Relaxed structures from a DFT study of an adlayer of CH3O on Si-terminated PtSi(011) (axes b < a < c)

They can include metastable forms and reference structures, such as a clean host or a free molecule. Learned potentials proposed many of the starting structures, and made any amorphous part.

A slab (C8H24O8Pt48Si48), relaxed in rev-vdW-DF2 with the first 48 atoms held:
136
Lattice="13.2958 0 0 -5.9615 11.8844 0 0 0 25" pbc="T T F"
Si 6.135 1.099 6
Si 12.101 1.52 6
Si 1.321 4.07 6
Si 7.286 4.491 6
Si -3.494 7.041 6
Si 2.472 7.462 6
Si 4.988 10.012 6
Si -2.342 10.433 6
Pt 3.877 0.831 6.859
Pt 8.06 2.352 6.859
Pt -0.938 3.802 6.859
Pt 3.245 5.323 6.859
Pt 7.544 6.773 6.859
Pt -1.569 8.294 6.859
Pt 2.729 9.744 6.859
Pt 6.912 11.265 6.859
Pt 10.164 0.376 7.21
Pt 1.167 1.826 7.21
Pt 5.35 3.347 7.21
Pt 9.648 4.797 7.21
Pt 0.535 6.318 7.21
Pt 4.834 7.768 7.21
Pt -4.279 9.289 7.21
Pt 0.019 10.739 7.21
Si 7.906 0.108 8.069
Si 10.422 2.658 8.069
Si 3.091 3.079 8.069
Si 5.607 5.629 8.069
Si -1.723 6.051 8.069
Si 0.793 8.601 8.069
Si 6.758 9.022 8.069
Si -4.021 11.572 8.069
Si 4.608 0.151 9.099
Si 7.124 2.701 9.099
Si -0.206 3.122 9.099
Si 2.31 5.672 9.099
Si 8.275 6.093 9.099
Si -2.505 8.643 9.099
Si 3.461 9.065 9.099
Si 5.977 11.615 9.099
Pt 0.567 0.984 9.958
Pt 4.866 2.433 9.958
Pt 9.049 3.955 9.958
Pt 0.051 5.405 9.958
Pt 4.234 6.926 9.958
Pt 8.533 8.376 9.958
Pt -0.58 9.897 9.958
Pt 3.719 11.347 9.958
Pt 6.937 0.468 10.271
Pt 11.177 1.954 10.271
Pt 2.123 3.439 10.271
Pt 6.363 4.925 10.271
Pt -2.691 6.41 10.271
Pt 1.549 7.896 10.271
Pt 5.79 9.382 10.271
Pt -3.266 10.867 10.271
Si 2.851 1.296 11.078
Si 8.935 1.644 11.078
Si -1.963 4.267 11.078
Si 4.12 4.615 11.078
Si 6.518 7.238 11.078
Si -0.694 7.586 11.078
Si 1.704 10.209 11.078
Si 7.788 10.557 11.078
Si -0.448 1.208 12.288
Si 5.521 1.627 12.288
Si 8.034 4.179 12.288
Si 0.707 4.598 12.288
Si 3.219 7.15 12.288
Si 9.188 7.569 12.288
Si -1.595 10.121 12.288
Si 4.374 10.54 12.288
Pt 10.495 0.966 13.079
Pt 1.546 2.387 13.079
Pt 5.681 3.937 13.079
Pt 10.027 5.358 13.079
Pt 0.867 6.908 13.08
Pt 5.213 8.329 13.079
Pt -3.948 9.879 13.079
Pt 0.398 11.3 13.079
Pt 3.579 0.412 13.159
Pt 7.819 1.898 13.159
Pt -1.235 3.383 13.159
Pt 3.004 4.869 13.159
Pt 7.246 6.354 13.159
Pt -1.81 7.841 13.159
Pt 2.432 9.325 13.159
Pt 6.671 10.812 13.159
Si 1.309 0.152 14.114
Si 3.79 2.724 14.114
Si 9.79 3.123 14.114
Si -1.025 5.695 14.114
Si 4.976 6.094 14.114
Si 7.457 8.666 14.114
Si 0.162 9.065 14.114
Si 2.643 11.637 14.114
O 1.008 0.21 15.735
O 3.977 2.482 15.735
O 9.49 3.182 15.735
O -0.838 5.452 15.735
O 4.678 6.153 15.735
O 7.643 8.424 15.735
O -0.139 9.124 15.735
O 2.83 11.395 15.735
H -0.289 1.827 16.053
H 6.003 2.044 16.055
H 8.193 4.799 16.053
H 1.188 5.014 16.054
H 3.349 7.74 16.07
H -3.629 7.979 16.057
H -1.434 10.742 16.053
H 4.856 10.958 16.056
H 10.3 0.735 16.507
C 0.613 1.364 16.489
H 1.426 2.106 16.512
C 5.186 2.646 16.488
H 5.487 3.705 16.508
C 9.095 4.336 16.489
H 9.908 5.077 16.512
C 0.37 5.614 16.489
H 0.671 6.673 16.512
C 4.274 7.306 16.486
H 5.068 8.069 16.478
C 8.853 8.586 16.488
H -4.138 9.643 16.504
C -0.533 10.277 16.489
H 0.281 11.018 16.513
C 4.038 11.56 16.489
H 0.393 1.024 17.51
H 4.98 2.3 17.511
H 8.875 3.996 17.51
H 0.164 5.266 17.51
H 4.092 6.973 17.517
H 8.645 8.245 17.512
H -0.754 9.937 17.51
H 3.832 11.216 17.512

A slab (C9H27O9Pt48Si48), relaxed in rev-vdW-DF2 with the first 48 atoms held:
141
Lattice="13.2958 0 0 -5.9615 11.8844 0 0 0 25" pbc="T T F"
Si 6.135 1.099 6
Si 12.101 1.52 6
Si 1.321 4.07 6
Si 7.286 4.491 6
Si -3.494 7.041 6
Si 2.472 7.462 6
Si 4.988 10.012 6
Si -2.342 10.433 6
Pt 3.877 0.831 6.859
Pt 8.06 2.352 6.859
Pt -0.938 3.802 6.859
Pt 3.245 5.323 6.859
Pt 7.544 6.773 6.859
Pt -1.569 8.294 6.859
Pt 2.729 9.744 6.859
Pt 6.912 11.265 6.859
Pt 10.164 0.376 7.21
Pt 1.167 1.826 7.21
Pt 5.35 3.347 7.21
Pt 9.648 4.797 7.21
Pt 0.535 6.318 7.21
Pt 4.834 7.768 7.21
Pt -4.279 9.289 7.21
Pt 0.019 10.739 7.21
Si 7.906 0.108 8.069
Si 10.422 2.658 8.069
Si 3.091 3.079 8.069
Si 5.607 5.629 8.069
Si -1.723 6.051 8.069
Si 0.793 8.601 8.069
Si 6.758 9.022 8.069
Si -4.021 11.572 8.069
Si 4.608 0.151 9.099
Si 7.124 2.701 9.099
Si -0.206 3.122 9.099
Si 2.31 5.672 9.099
Si 8.275 6.093 9.099
Si -2.505 8.643 9.099
Si 3.461 9.065 9.099
Si 5.977 11.615 9.099
Pt 0.567 0.984 9.958
Pt 4.866 2.433 9.958
Pt 9.049 3.955 9.958
Pt 0.051 5.405 9.958
Pt 4.234 6.926 9.958
Pt 8.533 8.376 9.958
Pt -0.58 9.897 9.958
Pt 3.719 11.347 9.958
Pt 6.934 0.458 10.239
Pt 6.376 4.919 10.246
Pt -2.681 6.409 10.221
Pt 11.176 1.972 10.312
Pt 2.12 3.438 10.274
Pt 1.55 7.9 10.28
Pt 5.785 9.37 10.269
Pt -3.266 10.865 10.268
Si 2.843 1.294 11.081
Si 8.913 1.688 11.1
Si -2.012 4.276 11.145
Si 4.127 4.617 11.062
Si 6.523 7.223 11.059
Si -0.696 7.575 11.078
Si 1.707 10.209 11.082
Si 7.782 10.559 11.069
Si -0.45 1.199 12.265
Si 5.51 1.598 12.271
Si 0.675 4.565 12.303
Si 3.196 7.126 12.291
Si 9.183 7.578 12.287
Si -1.608 10.111 12.276
Si 4.373 10.495 12.286
Si 8.138 4.125 12.43
Pt 10.47 0.92 13.03
Pt 5.686 3.929 13.006
Pt 10.053 5.452 12.975
Pt 0.378 11.263 13.035
Pt 7.74 1.866 13.114
Pt 1.537 2.36 13.097
Pt 2.992 4.843 13.141
Pt 7.237 6.325 13.125
Pt 0.85 6.868 13.096
Pt 5.196 8.293 13.078
Pt -3.952 9.871 13.069
Pt 6.672 10.788 13.149
Pt 3.567 0.395 13.153
Pt -1.253 3.374 13.218
Pt -1.79 7.865 13.16
Pt 2.429 9.308 13.168
Si 1.295 0.129 14.12
Si 3.82 2.711 14.086
Si -1.099 5.665 14.129
Si 4.985 6.043 14.078
Si 7.448 8.627 14.095
Si 0.167 9.048 14.113
Si 2.598 11.665 14.079
Si 10.638 2.405 14.917
O 9.245 3.045 15.516
O 1.034 0.095 15.744
O 4.093 2.475 15.698
O 4.783 5.997 15.715
O 7.623 8.395 15.72
O -0.094 9.151 15.743
O 2.743 11.597 15.729
O -0.968 5.555 15.777
H 6.128 2.003 15.901
H 8.415 4.903 15.863
H -3.688 7.8 16.046
H -1.561 10.627 16.006
H 4.559 10.636 16.144
O 11.487 1.798 16.193
H 0.984 4.889 16.161
H 0.816 2.097 16.32
H 3.295 7.353 16.265
H 3.088 9.613 16.269
C 5.346 2.615 16.381
H 5.664 3.669 16.387
C 9.066 4.175 16.375
H -4.062 9.513 16.443
C -0.608 10.287 16.448
C 3.497 10.618 16.449
H 0.115 11.118 16.42
C 0.249 5.626 16.529
H 0.685 6.635 16.463
H 4.987 7.93 16.479
C 8.846 8.482 16.461
H 10.023 4.667 16.612
C 4.319 7.057 16.551
C 1.245 1.153 16.688
H 2.321 1.289 16.87
H 8.579 3.842 17.305
H 5.192 2.268 17.413
C 11.035 1.697 17.542
H 8.62 8.191 17.497
H -0.777 9.976 17.488
H 3.419 10.859 17.518
H 0.738 0.863 17.618
H 9.938 1.62 17.595
H 0.001 5.403 17.576
H 4.313 6.683 17.584
H 11.482 0.795 17.985
H 11.364 2.578 18.117

A slab (C9H27O9Pt48Si48), relaxed in rev-vdW-DF2 with the first 48 atoms held:
141
Lattice="13.2958 0 0 -5.9615 11.8844 0 0 0 25" pbc="T T F"
Si 6.135 1.099 6
Si 12.101 1.52 6
Si 1.321 4.07 6
Si 7.286 4.491 6
Si -3.494 7.041 6
Si 2.472 7.462 6
Si 4.988 10.012 6
Si -2.342 10.433 6
Pt 3.877 0.831 6.859
Pt 8.06 2.352 6.859
Pt -0.938 3.802 6.859
Pt 3.245 5.323 6.859
Pt 7.544 6.773 6.859
Pt -1.569 8.294 6.859
Pt 2.729 9.744 6.859
Pt 6.912 11.265 6.859
Pt 10.164 0.376 7.21
Pt 1.167 1.826 7.21
Pt 5.35 3.347 7.21
Pt 9.648 4.797 7.21
Pt 0.535 6.318 7.21
Pt 4.834 7.768 7.21
Pt -4.279 9.289 7.21
Pt 0.019 10.739 7.21
Si 7.906 0.108 8.069
Si 10.422 2.658 8.069
Si 3.091 3.079 8.069
Si 5.607 5.629 8.069
Si -1.723 6.051 8.069
Si 0.793 8.601 8.069
Si 6.758 9.022 8.069
Si -4.021 11.572 8.069
Si 4.608 0.151 9.099
Si 7.124 2.701 9.099
Si -0.206 3.122 9.099
Si 2.31 5.672 9.099
Si 8.275 6.093 9.099
Si -2.505 8.643 9.099
Si 3.461 9.065 9.099
Si 5.977 11.615 9.099
Pt 0.567 0.984 9.958
Pt 4.866 2.433 9.958
Pt 9.049 3.955 9.958
Pt 0.051 5.405 9.958
Pt 4.234 6.926 9.958
Pt 8.533 8.376 9.958
Pt -0.58 9.897 9.958
Pt 3.719 11.347 9.958
Pt 6.926 0.475 10.243
Pt 6.352 4.933 10.223
Pt -3.271 10.866 10.249
Pt 11.172 1.944 10.27
Pt 2.14 3.449 10.312
Pt -2.693 6.407 10.263
Pt 1.551 7.89 10.278
Pt 5.793 9.384 10.277
Si 2.904 1.301 11.099
Si 8.921 1.641 11.054
Si -1.957 4.261 11.072
Si 6.506 7.231 11.076
Si -0.689 7.576 11.078
Si 1.702 10.215 11.06
Si 7.785 10.561 11.08
Si 4.145 4.578 11.158
Si -0.488 1.189 12.292
Si 8.032 4.172 12.282
Si 0.694 4.587 12.268
Si 3.197 7.099 12.309
Si 9.175 7.55 12.272
Si -1.619 10.094 12.265
Si 4.361 10.508 12.291
Si 5.412 1.696 12.426
Pt 1.522 2.33 13.016
Pt 5.741 4 12.981
Pt -3.977 9.839 13.034
Pt 0.381 11.298 13.004
Pt 3.579 0.321 13.115
Pt 10.47 0.933 13.079
Pt 7.79 1.871 13.111
Pt 10.009 5.346 13.052
Pt 0.834 6.88 13.112
Pt -1.828 7.821 13.14
Pt 5.178 8.294 13.091
Pt 2.41 9.299 13.137
Pt -1.261 3.376 13.158
Pt 2.99 4.853 13.244
Pt 7.25 6.378 13.156
Pt 6.655 10.8 13.164
Si 1.357 0.122 14.085
Si 9.751 3.095 14.09
Si -1.07 5.677 14.13
Si 4.976 6.011 14.138
Si 7.433 8.657 14.106
Si 0.132 9.085 14.078
Si 2.587 11.62 14.074
Si 2.508 3.319 15.027
H 5.07 1.37 15.463
H 5.565 3.083 15.587
O 1.211 0.22 15.731
O 9.452 3.147 15.712
O 7.64 8.476 15.737
O -0.194 9.217 15.691
O 2.626 11.424 15.711
O -1.1 5.502 15.764
O 4.862 6.094 15.784
H -1.544 10.802 15.927
C 4.943 2.296 16.046
O 1.234 3.641 16.017
H 8 4.63 16.019
H -3.708 7.742 15.997
O 3.577 2.679 16.083
H 12.632 1.014 16.206
H 3.32 7.458 16.186
H 4.513 10.732 16.274
H 6.791 11.106 16.271
C 8.891 8.477 16.435
H -3.94 9.476 16.395
C -0.637 10.382 16.394
H 0.155 11.146 16.407
C -0.011 0.165 16.471
H 10.196 0.612 16.501
C 8.948 4.267 16.45
H 9.684 5.086 16.452
H 0.731 6.227 16.473
C 4.33 7.186 16.539
H 4.989 8.066 16.46
C 3.773 11.498 16.559
C -0.336 6.212 16.744
H -0.696 7.246 16.831
H 5.269 2.127 17.084
C 1.138 3.306 17.401
H -0.868 10.072 17.424
H 0.245 0.219 17.538
H 8.772 3.925 17.48
H 8.682 8.206 17.48
H 1.592 2.327 17.606
H 4.275 6.864 17.588
H 3.433 11.31 17.588
H 0.069 3.285 17.661
H -0.463 5.688 17.7
H 1.647 4.066 18.015

A slab (C9H27O9Pt48Si48), relaxed in rev-vdW-DF2 with the first 48 atoms held:
141
Lattice="13.2958 0 0 -5.9615 11.8844 0 0 0 25" pbc="T T F"
Si 6.135 1.099 6
Si 12.101 1.52 6
Si 1.321 4.07 6
Si 7.286 4.491 6
Si -3.494 7.041 6
Si 2.472 7.462 6
Si 4.988 10.012 6
Si -2.342 10.433 6
Pt 3.877 0.831 6.859
Pt 8.06 2.352 6.859
Pt -0.938 3.802 6.859
Pt 3.245 5.323 6.859
Pt 7.544 6.773 6.859
Pt -1.569 8.294 6.859
Pt 2.729 9.744 6.859
Pt 6.912 11.265 6.859
Pt 10.164 0.376 7.21
Pt 1.167 1.826 7.21
Pt 5.35 3.347 7.21
Pt 9.648 4.797 7.21
Pt 0.535 6.318 7.21
Pt 4.834 7.768 7.21
Pt -4.279 9.289 7.21
Pt 0.019 10.739 7.21
Si 7.906 0.108 8.069
Si 10.422 2.658 8.069
Si 3.091 3.079 8.069
Si 5.607 5.629 8.069
Si -1.723 6.051 8.069
Si 0.793 8.601 8.069
Si 6.758 9.022 8.069
Si -4.021 11.572 8.069
Si 4.608 0.151 9.099
Si 7.124 2.701 9.099
Si -0.206 3.122 9.099
Si 2.31 5.672 9.099
Si 8.275 6.093 9.099
Si -2.505 8.643 9.099
Si 3.461 9.065 9.099
Si 5.977 11.615 9.099
Pt 0.567 0.984 9.958
Pt 4.866 2.433 9.958
Pt 9.049 3.955 9.958
Pt 0.051 5.405 9.958
Pt 4.234 6.926 9.958
Pt 8.533 8.376 9.958
Pt -0.58 9.897 9.958
Pt 3.719 11.347 9.958
Pt 6.934 0.458 10.239
Pt 6.375 4.919 10.246
Pt -2.681 6.409 10.221
Pt 11.175 1.972 10.312
Pt 2.12 3.438 10.274
Pt 1.55 7.9 10.28
Pt 5.785 9.37 10.269
Pt -3.266 10.865 10.268
Si 2.843 1.294 11.081
Si 8.913 1.688 11.1
Si -2.012 4.276 11.145
Si 4.127 4.616 11.062
Si 6.523 7.223 11.059
Si -0.696 7.575 11.078
Si 1.707 10.209 11.082
Si 7.782 10.559 11.069
Si -0.45 1.198 12.265
Si 5.51 1.598 12.271
Si 0.676 4.565 12.303
Si 3.196 7.126 12.291
Si 9.183 7.578 12.287
Si -1.608 10.111 12.276
Si 4.373 10.495 12.286
Si 8.138 4.125 12.429
Pt 10.47 0.92 13.03
Pt 5.686 3.929 13.006
Pt 10.053 5.451 12.974
Pt 0.378 11.263 13.036
Pt 7.74 1.866 13.115
Pt 1.537 2.359 13.097
Pt 2.992 4.843 13.141
Pt 7.237 6.324 13.125
Pt 0.85 6.868 13.096
Pt 5.196 8.293 13.079
Pt -3.952 9.871 13.069
Pt 6.672 10.788 13.149
Pt 3.567 0.395 13.153
Pt -1.253 3.374 13.218
Pt -1.79 7.865 13.16
Pt 2.429 9.307 13.168
Si 1.295 0.128 14.12
Si 3.821 2.71 14.086
Si -1.099 5.664 14.128
Si 4.985 6.042 14.078
Si 7.448 8.627 14.095
Si 0.168 9.048 14.113
Si 2.598 11.665 14.079
Si 10.638 2.405 14.917
O 9.245 3.047 15.517
O 1.034 0.097 15.744
O 4.093 2.475 15.698
O 4.785 5.996 15.715
O 7.624 8.394 15.72
O -0.096 9.149 15.742
O 2.743 11.594 15.729
O -0.969 5.554 15.777
H 6.128 1.997 15.899
H 8.396 4.895 15.868
H -3.688 7.796 16.045
H -1.552 10.636 16.006
H 4.582 10.675 16.14
O 11.486 1.796 16.193
H 0.978 4.876 16.162
H 0.806 2.097 16.322
H 3.304 7.357 16.273
H 3.137 9.614 16.253
C 5.347 2.612 16.38
H 5.669 3.664 16.386
C 9.065 4.179 16.373
H -4.059 9.51 16.44
C -0.603 10.288 16.449
C 3.521 10.628 16.442
H 0.126 11.113 16.425
C 0.249 5.619 16.528
H 0.691 6.626 16.459
H 5 7.927 16.48
C 8.848 8.481 16.46
H 10.019 4.685 16.593
C 4.328 7.057 16.554
C 1.244 1.155 16.687
H 2.32 1.299 16.863
H 8.598 3.844 17.313
H 5.194 2.266 17.413
C 11.039 1.704 17.544
H 8.623 8.191 17.496
H -0.777 9.976 17.489
H 3.434 10.858 17.514
H 0.745 0.862 17.62
H 9.942 1.622 17.6
H -0.001 5.401 17.576
H 4.325 6.682 17.587
H 11.491 0.807 17.991
H 11.367 2.59 18.111

A slab (C9H27O9Pt48Si48), relaxed in rev-vdW-DF2 with the first 48 atoms held:
141
Lattice="13.2958 0 0 -5.9615 11.8844 0 0 0 25" pbc="T T F"
Si 6.135 1.099 6
Si 12.101 1.52 6
Si 1.321 4.07 6
Si 7.286 4.491 6
Si -3.494 7.041 6
Si 2.472 7.462 6
Si 4.988 10.012 6
Si -2.342 10.433 6
Pt 3.877 0.831 6.859
Pt 8.06 2.352 6.859
Pt -0.938 3.802 6.859
Pt 3.245 5.323 6.859
Pt 7.544 6.773 6.859
Pt -1.569 8.294 6.859
Pt 2.729 9.744 6.859
Pt 6.912 11.265 6.859
Pt 10.164 0.376 7.21
Pt 1.167 1.826 7.21
Pt 5.35 3.347 7.21
Pt 9.648 4.797 7.21
Pt 0.535 6.318 7.21
Pt 4.834 7.768 7.21
Pt -4.279 9.289 7.21
Pt 0.019 10.739 7.21
Si 7.906 0.108 8.069
Si 10.422 2.658 8.069
Si 3.091 3.079 8.069
Si 5.607 5.629 8.069
Si -1.723 6.051 8.069
Si 0.793 8.601 8.069
Si 6.758 9.022 8.069
Si -4.021 11.572 8.069
Si 4.608 0.151 9.099
Si 7.124 2.701 9.099
Si -0.206 3.122 9.099
Si 2.31 5.672 9.099
Si 8.275 6.093 9.099
Si -2.505 8.643 9.099
Si 3.461 9.065 9.099
Si 5.977 11.615 9.099
Pt 0.567 0.984 9.958
Pt 4.866 2.433 9.958
Pt 9.049 3.955 9.958
Pt 0.051 5.405 9.958
Pt 4.234 6.926 9.958
Pt 8.533 8.376 9.958
Pt -0.58 9.897 9.958
Pt 3.719 11.347 9.958
Pt 6.934 0.458 10.24
Pt 6.376 4.919 10.246
Pt -2.682 6.409 10.221
Pt 11.175 1.972 10.312
Pt 2.121 3.438 10.274
Pt 1.55 7.9 10.279
Pt 5.785 9.37 10.269
Pt -3.266 10.865 10.267
Si 2.843 1.294 11.082
Si 8.913 1.688 11.101
Si -2.011 4.276 11.144
Si 4.127 4.617 11.062
Si 6.523 7.223 11.059
Si -0.696 7.576 11.078
Si 1.706 10.209 11.082
Si 7.782 10.559 11.069
Si -0.449 1.198 12.265
Si 5.511 1.598 12.272
Si 0.676 4.565 12.303
Si 3.197 7.126 12.291
Si 9.183 7.578 12.287
Si -1.607 10.111 12.276
Si 4.373 10.495 12.287
Si 8.138 4.125 12.428
Pt 10.47 0.921 13.033
Pt 5.686 3.929 13.006
Pt 10.053 5.451 12.974
Pt 0.379 11.263 13.038
Pt 7.74 1.867 13.115
Pt 1.538 2.36 13.097
Pt 2.993 4.844 13.141
Pt 7.237 6.325 13.125
Pt 0.851 6.868 13.095
Pt 5.196 8.293 13.079
Pt -3.952 9.871 13.069
Pt 6.672 10.788 13.149
Pt 3.568 0.395 13.154
Pt -1.253 3.374 13.217
Pt -1.79 7.865 13.16
Pt 2.43 9.307 13.168
Si 1.295 0.129 14.119
Si 3.821 2.711 14.086
Si -1.098 5.664 14.127
Si 4.985 6.043 14.078
Si 7.449 8.628 14.095
Si 0.168 9.048 14.114
Si 2.599 11.666 14.08
Si 10.635 2.41 14.916
O 9.244 3.054 15.516
O 1.033 0.096 15.743
O 4.092 2.476 15.699
O 4.784 5.994 15.716
O 7.627 8.394 15.72
O -0.098 9.145 15.743
O 2.745 11.588 15.729
O -0.967 5.553 15.776
H 6.125 1.993 15.902
H 8.392 4.903 15.859
H -3.682 7.803 16.042
H -1.539 10.646 16.012
H 4.639 10.784 16.134
O 11.484 1.804 16.194
H 0.976 4.863 16.157
H 3.267 9.63 16.222
H 0.801 2.094 16.326
H 3.324 7.371 16.285
C 5.346 2.611 16.381
H 5.671 3.662 16.385
C 9.064 4.191 16.366
H -4.058 9.515 16.438
C 3.582 10.663 16.43
H 0.145 11.103 16.435
C 0.252 5.61 16.525
H 0.7 6.614 16.456
H 5.027 7.918 16.488
C 8.852 8.484 16.458
C -0.594 10.286 16.454
H 10.018 4.7 16.58
C 4.345 7.057 16.56
C 1.244 1.153 16.688
H 2.32 1.3 16.858
H 8.6 3.862 17.309
H 5.191 2.267 17.414
C 11.047 1.739 17.55
H 8.629 8.194 17.494
H -0.772 9.971 17.492
H 3.476 10.869 17.505
H 0.75 0.856 17.623
H 9.951 1.653 17.616
H 0.003 5.392 17.573
H 4.341 6.678 17.592
H 11.507 0.855 18.014
H 11.373 2.64 18.095

A slab (C10H30O10Pt48Si48), relaxed in rev-vdW-DF2 with the first 48 atoms held:
146
Lattice="13.2958 0 0 -5.9615 11.8844 0 0 0 25" pbc="T T F"
Si 6.135 1.099 6
Si 12.101 1.52 6
Si 1.321 4.07 6
Si 7.286 4.491 6
Si -3.494 7.041 6
Si 2.472 7.462 6
Si 4.988 10.012 6
Si -2.342 10.433 6
Pt 3.877 0.831 6.859
Pt 8.06 2.352 6.859
Pt -0.938 3.802 6.859
Pt 3.245 5.323 6.859
Pt 7.544 6.773 6.859
Pt -1.569 8.294 6.859
Pt 2.729 9.744 6.859
Pt 6.912 11.265 6.859
Pt 10.164 0.376 7.21
Pt 1.167 1.826 7.21
Pt 5.35 3.347 7.21
Pt 9.648 4.797 7.21
Pt 0.535 6.318 7.21
Pt 4.834 7.768 7.21
Pt -4.279 9.289 7.21
Pt 0.019 10.739 7.21
Si 7.906 0.108 8.069
Si 10.422 2.658 8.069
Si 3.091 3.079 8.069
Si 5.607 5.629 8.069
Si -1.723 6.051 8.069
Si 0.793 8.601 8.069
Si 6.758 9.022 8.069
Si -4.021 11.572 8.069
Si 4.608 0.151 9.099
Si 7.124 2.701 9.099
Si -0.206 3.122 9.099
Si 2.31 5.672 9.099
Si 8.275 6.093 9.099
Si -2.505 8.643 9.099
Si 3.461 9.065 9.099
Si 5.977 11.615 9.099
Pt 0.567 0.984 9.958
Pt 4.866 2.433 9.958
Pt 9.049 3.955 9.958
Pt 0.051 5.405 9.958
Pt 4.234 6.926 9.958
Pt 8.533 8.376 9.958
Pt -0.58 9.897 9.958
Pt 3.719 11.347 9.958
Pt 6.946 0.47 10.243
Pt -2.683 6.412 10.243
Pt 11.187 1.978 10.339
Pt 2.118 3.433 10.253
Pt 6.363 4.925 10.279
Pt 1.559 7.92 10.339
Pt 5.785 9.375 10.253
Pt -3.266 10.867 10.279
Si 2.855 1.297 11.072
Si 8.938 1.627 11.089
Si -1.948 4.287 11.137
Si 4.109 4.625 11.059
Si 6.522 7.24 11.073
Si -0.691 7.569 11.089
Si 1.719 10.229 11.137
Si 7.776 10.567 11.059
Si 0.682 4.609 12.232
Si 4.349 10.551 12.232
Si -0.491 1.237 12.298
Si 5.494 1.609 12.283
Si 7.958 4.173 12.285
Si 3.177 7.179 12.299
Si 9.161 7.551 12.283
Si -1.67 10.115 12.285
Pt 9.942 5.309 12.892
Pt 0.314 11.251 12.893
Pt 1.506 2.398 13.031
Pt 5.173 8.34 13.032
Pt 7.817 1.927 13.107
Pt 5.629 3.92 13.058
Pt 2.981 4.887 13.129
Pt -1.812 7.869 13.107
Pt -4 9.862 13.058
Pt 6.648 10.829 13.129
Pt 3.518 0.413 13.172
Pt 10.477 0.936 13.159
Pt 7.185 6.356 13.172
Pt 0.849 6.878 13.159
Pt -1.22 3.449 13.271
Pt 2.447 9.391 13.271
Si 1.27 0.15 14.107
Si 3.727 2.725 14.09
Si 9.788 3.14 14.089
Si 4.938 6.092 14.108
Si 7.395 8.668 14.091
Si 0.159 9.081 14.089
Si -0.457 5.405 14.568
Si 3.21 11.348 14.568
O 7.978 0.182 15.511
O -1.652 6.122 15.51
O 1.07 0.295 15.737
O 3.866 2.582 15.73
O 9.436 3.294 15.7
O 0.646 4.818 15.664
O 4.739 6.235 15.738
O 7.533 8.526 15.731
O -0.194 9.234 15.701
O 4.313 10.761 15.664
H 5.884 2.051 15.908
H 7.709 4.465 15.91
H -3.742 8.008 15.919
H -1.916 10.413 15.913
H 12.366 0.845 16.057
H 9.26 5.339 16.105
H 2.738 6.778 16.063
H -0.36 11.278 16.106
H 1.007 2.869 16.268
C 8.737 4.39 16.302
H 4.672 8.806 16.25
C -0.887 10.332 16.304
C 13.142 0.184 16.476
C 5.093 2.584 16.461
H 3.144 5.084 16.454
C 3.517 6.118 16.479
C 8.758 8.541 16.465
H 6.805 11.035 16.454
H -0.657 3.448 16.602
H 5.425 3.618 16.649
C 0.407 3.74 16.573
H 3.014 9.389 16.606
H -4.212 9.579 16.644
C 4.079 9.678 16.568
C 8.231 0.57 16.871
C -1.406 6.511 16.872
H 9.285 0.838 17.031
H -0.344 6.738 17.046
H 7.61 1.447 17.095
H -1.995 7.413 17.079
H 4.91 2.075 17.419
H 8.703 4.202 17.386
H 8.576 8.04 17.427
H -0.921 10.144 17.388
H 0.066 0.481 17.512
H -1.726 5.702 17.549
H 3.738 6.413 17.515
H 1.992 11.63 17.549
H 0.718 4.06 17.581
H 4.402 9.989 17.574
